Relaxed structures: Fm-3m Li2O(111) on Cmc21 BaMgF4(010)

8 cells of Li2O(111) on 3 of BaMgF4(010), with [1-21] along [001]; the film is strained by +3.1% and −4.5% in the plane and +0.6% along its normal. The learned potential PET-MAD placed the film on the substrate, for up to three pairs of terminations. DFT then relaxed up to 6 Å on each side of the interface, with the rest of the substrate held and the rest of the film rigid, and the same atoms of each slab alone.

The interface (18 Ba, 72 F, 112 Li, 18 Mg and 56 O atoms), relaxed in r2SCAN+rVV10:
276
Lattice="0 5.7646 0 -12.3255 0 0 0 0 51.84" pbc="T T F"
F -10.271 4.315 6.561
F -6.163 4.315 6.561
F -2.054 4.315 6.561
F -10.271 1.431 6.937
F -6.163 1.431 6.937
F -2.054 1.431 6.937
Ba -8.22 2.891 7.426
Ba -4.111 2.891 7.426
Ba -0.003 2.891 7.426
Mg -10.271 5.606 8.002
Mg -6.162 5.606 8.002
Mg -2.054 5.606 8.002
F -8.217 5.572 8.173
F -4.109 5.572 8.173
F 0 5.572 8.173
F -10.272 3.886 9.083
F -6.163 3.886 9.083
F -2.055 3.886 9.083
F -10.271 0.961 9.635
F -6.163 0.961 9.635
F -2.054 0.961 9.635
F -8.216 2.664 10.464
F -4.108 2.664 10.464
F 0.001 2.664 10.464
Mg -10.27 2.69 10.606
Mg -6.161 2.69 10.606
Mg -2.053 2.69 10.606
Ba -8.217 5.752 11.434
Ba -4.109 5.752 11.434
Ba 0 5.752 11.434
F -10.271 4.199 11.793
F -6.163 4.199 11.793
F -2.054 4.199 11.793
F -10.271 1.515 12.161
F -6.163 1.515 12.161
F -2.054 1.515 12.161
F -8.217 4.397 13.683
F -4.109 4.397 13.683
F 0 4.397 13.683
F -8.217 1.317 14.051
F -4.109 1.317 14.051
F 0 1.317 14.051
Ba -10.271 2.869 14.41
Ba -6.163 2.869 14.41
Ba -2.054 2.869 14.41
Mg -8.217 5.569 15.236
Mg -4.109 5.569 15.236
Mg 0 5.569 15.236
F -10.271 5.54 15.36
F -6.163 5.54 15.36
F -2.054 5.54 15.36
F -8.217 3.819 16.166
F -4.109 3.819 16.166
F 0 3.819 16.166
F -8.217 0.937 16.801
F -4.109 0.937 16.801
F 0 0.937 16.801
F -10.271 2.657 17.606
F -6.163 2.657 17.606
F -2.054 2.657 17.606
Mg -8.217 2.687 17.73
Mg -4.109 2.687 17.73
Mg 0 2.687 17.73
Ba -10.271 5.752 18.557
Ba -6.163 5.752 18.557
Ba -2.054 5.752 18.557
F -8.217 4.199 18.915
F -4.109 4.199 18.915
F 0 4.199 18.915
F -8.217 1.515 19.283
F -4.109 1.515 19.283
F 0 1.515 19.283
F -10.271 4.397 20.805
F -6.163 4.397 20.805
F -2.054 4.397 20.805
F -10.271 1.317 21.174
F -6.163 1.317 21.174
F -2.054 1.317 21.174
Ba -0.008 2.861 21.541
Ba -8.215 2.865 21.55
Ba -4.101 2.857 21.554
F -4.094 5.524 22.445
Mg -10.3 5.576 22.35
Mg -6.128 5.575 22.351
Mg -2.054 5.574 22.372
F -8.219 5.549 22.515
F -0.009 5.546 22.452
F -6.155 3.864 23.338
F -2.026 3.841 23.352
F -10.296 3.868 23.354
F -10.309 0.998 23.879
F -6.105 1.003 23.867
F -2.068 0.992 23.907
F -8.215 2.679 24.693
F -12.311 2.656 24.88
Mg -10.263 2.696 24.924
Mg -6.152 2.702 24.91
F -4.107 2.738 24.854
Mg -2.055 2.697 24.939
Ba -8.22 5.707 25.454
Ba -12.293 5.752 25.709
Ba -4.124 5.69 25.811
F -10.247 4.23 26.087
F -6.254 4.214 26.09
F -1.986 4.223 26.128
F -6.199 1.412 26.338
F -10.114 1.441 26.383
F -2.121 1.437 26.398
Li -10.431 4.441 28.038
Li -5.946 1.736 28.14
Li -9.07 1.789 28.105
Li -2.746 1.789 28.141
Li -1.445 4.406 28.085
Li -12.038 1.823 28.247
Li -7.32 4.434 28.222
Li -4.399 4.417 28.49
O -12.095 5.525 28.479
O -8.93 5.456 28.708
O -2.873 5.442 28.809
O -7.468 2.593 28.888
O -4.351 2.577 28.886
O -1.257 2.629 28.921
O -10.536 2.654 28.925
O -5.871 5.449 28.875
Li -10.501 0.647 29.38
Li -1.292 0.641 29.391
Li -7.447 0.674 29.426
Li -4.364 0.709 29.473
Li -12.064 3.632 29.492
Li -8.978 3.563 29.523
Li -5.941 3.478 29.603
Li -2.786 3.51 29.597
Li -7.474 2.533 30.84
Li -1.242 2.548 30.827
Li -10.53 2.572 30.808
Li -8.968 5.458 30.787
Li -5.902 5.465 30.815
Li -2.828 5.467 30.806
Li -4.356 2.541 30.862
Li -12.063 5.472 30.862
O -10.528 0.628 31.44
O -7.452 0.63 31.482
O -4.354 0.638 31.496
O -1.266 0.63 31.456
O -8.984 3.526 31.496
O -5.903 3.501 31.507
O -2.816 3.511 31.506
O -12.062 3.555 31.486
Li -12.053 1.602 32.145
Li -8.993 1.585 32.141
Li -10.508 4.474 32.144
Li -7.444 4.473 32.146
Li -1.288 4.471 32.147
Li -5.908 1.585 32.156
Li -2.809 1.589 32.151
Li -4.363 4.475 32.152
Li -10.522 0.602 33.458
Li -7.441 0.602 33.458
Li -4.36 0.602 33.458
Li -1.278 0.602 33.458
Li -12.063 3.484 33.458
Li -8.982 3.484 33.458
Li -5.9 3.484 33.458
Li -2.819 3.484 33.458
O -12.063 1.566 34.124
O -8.982 1.566 34.124
O -5.901 1.566 34.124
O -2.819 1.566 34.124
O -10.523 4.448 34.124
O -7.441 4.448 34.124
O -4.36 4.448 34.124
O -1.279 4.448 34.124
Li -10.522 2.529 34.79
Li -7.441 2.529 34.79
Li -4.36 2.529 34.79
Li -1.278 2.529 34.79
Li -12.063 5.412 34.79
Li -8.982 5.412 34.79
Li -5.9 5.412 34.79
Li -2.819 5.412 34.79
Li -12.063 1.562 36.109
Li -8.982 1.562 36.109
Li -5.9 1.562 36.109
Li -2.819 1.562 36.109
Li -10.522 4.445 36.109
Li -7.441 4.445 36.109
Li -4.36 4.445 36.109
Li -1.278 4.445 36.109
O -10.523 2.527 36.775
O -7.441 2.527 36.775
O -4.36 2.527 36.775
O -1.279 2.527 36.775
O -12.063 5.409 36.775
O -8.982 5.409 36.775
O -5.901 5.409 36.775
O -2.819 5.409 36.775
Li -10.522 0.608 37.441
Li -7.441 0.608 37.441
Li -4.36 0.608 37.441
Li -1.278 0.608 37.441
Li -12.063 3.49 37.441
Li -8.982 3.49 37.441
Li -5.9 3.49 37.441
Li -2.819 3.49 37.441
Li -10.522 2.523 38.76
Li -7.441 2.523 38.76
Li -4.36 2.523 38.76
Li -1.278 2.523 38.76
Li -12.063 5.405 38.76
Li -8.982 5.405 38.76
Li -5.9 5.405 38.76
Li -2.819 5.405 38.76
O -10.523 0.605 39.426
O -7.441 0.605 39.426
O -4.36 0.605 39.426
O -1.279 0.605 39.426
O -12.063 3.488 39.426
O -8.982 3.488 39.426
O -5.901 3.488 39.426
O -2.819 3.488 39.426
Li -12.063 1.569 40.092
Li -8.982 1.569 40.092
Li -5.9 1.569 40.092
Li -2.819 1.569 40.092
Li -10.522 4.451 40.092
Li -7.441 4.451 40.092
Li -4.36 4.451 40.092
Li -1.278 4.451 40.092
Li -10.522 0.579 41.393
Li -7.44 0.579 41.393
Li -4.359 0.579 41.393
Li -1.277 0.579 41.393
Li -12.062 3.461 41.393
Li -8.981 3.461 41.393
Li -5.9 3.461 41.393
Li -2.818 3.461 41.393
O -12.059 1.537 42.045
O -8.978 1.537 42.045
O -5.897 1.537 42.045
O -2.815 1.537 42.045
O -10.519 4.42 42.045
O -7.437 4.42 42.045
O -4.356 4.42 42.045
O -1.274 4.42 42.045
Li -10.522 2.49 42.71
Li -7.44 2.49 42.71
Li -4.359 2.49 42.71
Li -1.278 2.49 42.71
Li -12.062 5.372 42.71
Li -8.981 5.372 42.71
Li -5.9 5.372 42.71
Li -2.818 5.372 42.71
Li -12.06 1.5 44.018
Li -8.979 1.5 44.018
Li -5.897 1.5 44.018
Li -2.816 1.5 44.018
Li -10.519 4.383 44.018
Li -7.438 4.383 44.018
Li -4.357 4.383 44.018
Li -1.275 4.383 44.018
O -10.519 2.456 44.679
O -7.438 2.456 44.679
O -4.357 2.456 44.679
O -1.275 2.456 44.679
O -12.06 5.338 44.679
O -8.979 5.338 44.679
O -5.897 5.338 44.679
O -2.816 5.338 44.679
Li -10.52 0.502 45.316
Li -7.439 0.502 45.316
Li -4.357 0.502 45.316
Li -1.276 0.502 45.316
Li -12.061 3.385 45.316
Li -8.979 3.385 45.316
Li -5.898 3.385 45.316
Li -2.817 3.385 45.316

The strained slab of Fm-3m Li2O(111) alone (112 Li and 56 O atoms), relaxed in r2SCAN+rVV10:
168
Lattice="0 5.7646 0 -12.3255 0 0 0 0 30.24" pbc="T T F"
Li -1.273 4.557 6.55
Li -12.058 1.676 6.551
Li -8.976 1.676 6.551
Li -5.895 1.676 6.551
Li -2.813 1.677 6.551
Li -10.517 4.557 6.551
Li -7.436 4.557 6.55
Li -4.354 4.555 6.551
O -10.517 2.607 7.187
O -7.436 2.607 7.187
O -4.354 2.608 7.187
O -1.273 2.607 7.187
O -12.058 5.489 7.187
O -8.976 5.489 7.187
O -5.895 5.489 7.187
O -2.813 5.489 7.187
Li -10.517 0.677 7.856
Li -7.436 0.677 7.856
Li -4.354 0.677 7.854
Li -1.273 0.677 7.856
Li -12.058 3.562 7.856
Li -8.976 3.562 7.857
Li -5.896 3.562 7.857
Li -2.813 3.562 7.857
Li -10.518 2.574 9.171
Li -7.436 2.574 9.171
Li -4.355 2.574 9.171
Li -1.273 2.574 9.171
Li -12.058 5.458 9.173
Li -8.977 5.458 9.173
Li -5.895 5.459 9.172
Li -2.814 5.459 9.172
O -10.518 0.646 9.836
O -7.436 0.646 9.836
O -4.355 0.647 9.835
O -1.274 0.647 9.836
O -12.058 3.528 9.836
O -8.977 3.528 9.836
O -5.896 3.529 9.836
O -2.814 3.528 9.836
Li -12.058 1.601 10.5
Li -8.977 1.601 10.5
Li -5.896 1.601 10.5
Li -2.814 1.602 10.5
Li -10.518 4.482 10.5
Li -7.436 4.483 10.5
Li -4.355 4.482 10.5
Li -1.274 4.482 10.499
Li -10.518 0.612 11.808
Li -7.437 0.612 11.808
Li -4.355 0.612 11.808
Li -1.274 0.612 11.808
Li -12.059 3.494 11.808
Li -8.977 3.494 11.808
Li -5.896 3.494 11.808
Li -2.815 3.494 11.808
O -12.059 1.576 12.474
O -8.978 1.576 12.474
O -5.896 1.576 12.474
O -2.815 1.576 12.474
O -10.519 4.458 12.474
O -7.437 4.458 12.474
O -4.356 4.458 12.474
O -1.274 4.458 12.474
Li -10.518 2.539 13.14
Li -7.437 2.539 13.14
Li -4.355 2.539 13.14
Li -1.274 2.539 13.14
Li -12.059 5.421 13.14
Li -8.977 5.421 13.14
Li -5.896 5.421 13.14
Li -2.815 5.421 13.14
Li -12.059 1.572 14.459
Li -8.977 1.572 14.459
Li -5.896 1.572 14.459
Li -2.815 1.572 14.459
Li -10.518 4.455 14.459
Li -7.437 4.455 14.459
Li -4.355 4.455 14.459
Li -1.274 4.455 14.459
O -10.519 2.537 15.125
O -7.437 2.537 15.125
O -4.356 2.537 15.125
O -1.274 2.537 15.125
O -12.059 5.419 15.125
O -8.978 5.419 15.125
O -5.896 5.419 15.125
O -2.815 5.419 15.125
Li -10.518 0.618 15.791
Li -7.437 0.618 15.791
Li -4.355 0.618 15.791
Li -1.274 0.618 15.791
Li -12.059 3.5 15.791
Li -8.977 3.5 15.791
Li -5.896 3.5 15.791
Li -2.815 3.5 15.791
Li -10.518 2.533 17.11
Li -7.437 2.533 17.11
Li -4.355 2.533 17.11
Li -1.274 2.533 17.11
Li -12.059 5.415 17.11
Li -8.977 5.415 17.11
Li -5.896 5.415 17.11
Li -2.815 5.415 17.11
O -10.519 0.615 17.776
O -7.437 0.615 17.776
O -4.356 0.615 17.776
O -1.274 0.615 17.776
O -12.059 3.498 17.776
O -8.978 3.498 17.776
O -5.896 3.498 17.776
O -2.815 3.498 17.776
Li -12.059 1.578 18.442
Li -8.977 1.578 18.442
Li -5.896 1.578 18.442
Li -2.815 1.578 18.442
Li -10.518 4.461 18.442
Li -7.437 4.461 18.442
Li -4.355 4.461 18.442
Li -1.274 4.461 18.442
Li -10.517 0.589 19.743
Li -7.436 0.589 19.743
Li -4.354 0.589 19.743
Li -1.273 0.589 19.743
Li -12.058 3.471 19.743
Li -8.977 3.471 19.743
Li -5.895 3.471 19.743
Li -2.814 3.471 19.743
O -12.055 1.547 20.395
O -8.974 1.547 20.395
O -5.892 1.547 20.395
O -2.811 1.547 20.395
O -10.514 4.429 20.395
O -7.433 4.429 20.395
O -4.352 4.429 20.395
O -1.27 4.429 20.395
Li -10.517 2.5 21.06
Li -7.436 2.5 21.06
Li -4.354 2.5 21.06
Li -1.273 2.5 21.06
Li -12.058 5.382 21.06
Li -8.977 5.382 21.06
Li -5.895 5.382 21.06
Li -2.814 5.382 21.06
Li -12.056 1.51 22.368
Li -8.974 1.51 22.368
Li -5.893 1.51 22.368
Li -2.812 1.51 22.368
Li -10.515 4.392 22.368
Li -7.434 4.392 22.368
Li -4.352 4.392 22.368
Li -1.271 4.392 22.368
O -10.515 2.466 23.03
O -7.434 2.466 23.03
O -4.352 2.466 23.03
O -1.271 2.466 23.03
O -12.056 5.348 23.03
O -8.974 5.348 23.03
O -5.893 5.348 23.03
O -2.812 5.348 23.03
Li -10.516 0.512 23.666
Li -7.434 0.512 23.666
Li -4.353 0.512 23.666
Li -1.272 0.512 23.666
Li -12.056 3.394 23.666
Li -8.975 3.394 23.666
Li -5.894 3.394 23.666
Li -2.812 3.394 23.666
